Relaxed surfaces of Sc2CSe (R-3m)

Miller indices refer to the conventional cell with roughly a = 3.5 Å, c = 18.4 Å. A slab's termination, or an adsorbate's site, needn't be the most stable one. Unless it was free, the lattice is the bulk crystal's, which may come from another functional.

A (10-14) slab (4 C, 8 Sc and 4 Se atoms), relaxed in r2SCAN:
16
Lattice="3.5086 0 0 0 7.3461 0 0 0 22.8591" pbc="T T F"
Se 1.754 1.95 7.327
Sc 0 4.16 7.602
C 1.754 5.635 7.819
Sc 0 7.233 7.868
Sc 1.754 5.782 10.02
C 0 0.024 10.175
Se 0 3.639 10.152
Sc 1.754 1.55 10.309
Sc 0 0.125 12.55
C 1.754 1.652 12.684
Se 1.754 5.382 12.707
Sc 0 3.24 12.839
Sc 1.754 1.789 14.991
C 0 3.386 15.041
Sc 1.754 4.862 15.257
Se 0 7.072 15.532

A (10-14) slab with CO added as an adsorbate (9 C, 1 O, 16 Sc and 8 Se atoms), relaxed in r2SCAN with the first 16 atoms held:
34
Lattice="7.0171 0 0 0 7.3461 0 0 0 22.8591" pbc="T T F"
Se 1.754 1.95 6.077
Se 5.263 1.95 6.077
Sc 0 4.16 6.352
Sc 3.509 4.16 6.352
C 1.754 5.635 6.569
C 5.263 5.635 6.569
Sc 0 7.233 6.618
Sc 3.509 7.233 6.618
Sc 1.754 5.782 8.77
Sc 5.263 5.782 8.77
C 0 0.024 8.925
C 3.509 0.024 8.925
Se 0 3.639 8.902
Se 3.509 3.639 8.902
Sc 1.754 1.55 9.059
Sc 5.263 1.55 9.059
Sc 0.002 0.117 11.32
Sc 3.502 0.118 11.27
C 1.765 1.658 11.434
C 5.26 1.664 11.431
Se 1.744 5.381 11.514
Se 5.265 5.386 11.468
Sc 7.004 3.242 11.566
Sc 3.503 3.267 11.578
Sc 1.814 1.77 13.724
Sc 5.209 1.778 13.711
C 0.011 3.334 13.748
C 3.526 3.373 13.784
Sc 5.168 4.908 14.079
Sc 1.901 4.877 14.202
Se 7.013 7.164 14.194
Se 3.511 7.096 14.333
C 6.885 3.878 15.021
O 0.9 4.119 15.804

A (10-14) slab with CO added as an adsorbate (9 C, 1 O, 16 Sc and 8 Se atoms), relaxed in r2SCAN with the first 16 atoms held:
34
Lattice="7.0171 0 0 0 7.3461 0 0 0 22.8591" pbc="T T F"
Se 1.754 1.95 6.077
Se 5.263 1.95 6.077
Sc 0 4.16 6.352
Sc 3.509 4.16 6.352
C 1.754 5.635 6.569
C 5.263 5.635 6.569
Sc 0 7.233 6.618
Sc 3.509 7.233 6.618
Sc 1.754 5.782 8.77
Sc 5.263 5.782 8.77
C 0 0.024 8.925
C 3.509 0.024 8.925
Se 0 3.639 8.902
Se 3.509 3.639 8.902
Sc 1.754 1.55 9.059
Sc 5.263 1.55 9.059
Sc 0 0.125 11.296
Sc 3.508 0.125 11.264
C 1.746 1.67 11.47
C 5.27 1.67 11.47
Sc 0 3.206 11.528
Se 1.741 5.368 11.47
Se 5.276 5.368 11.47
Sc 3.508 3.25 11.556
Sc 1.836 1.743 13.687
Sc 5.18 1.743 13.687
C 3.508 3.432 13.83
C 0.001 3.381 13.922
Sc 1.893 4.973 13.989
Sc 5.123 4.973 13.99
Se 0 7.09 14.301
Se 3.508 7.087 14.339
C 7.004 3.348 15.23
O 6.988 3.345 16.418
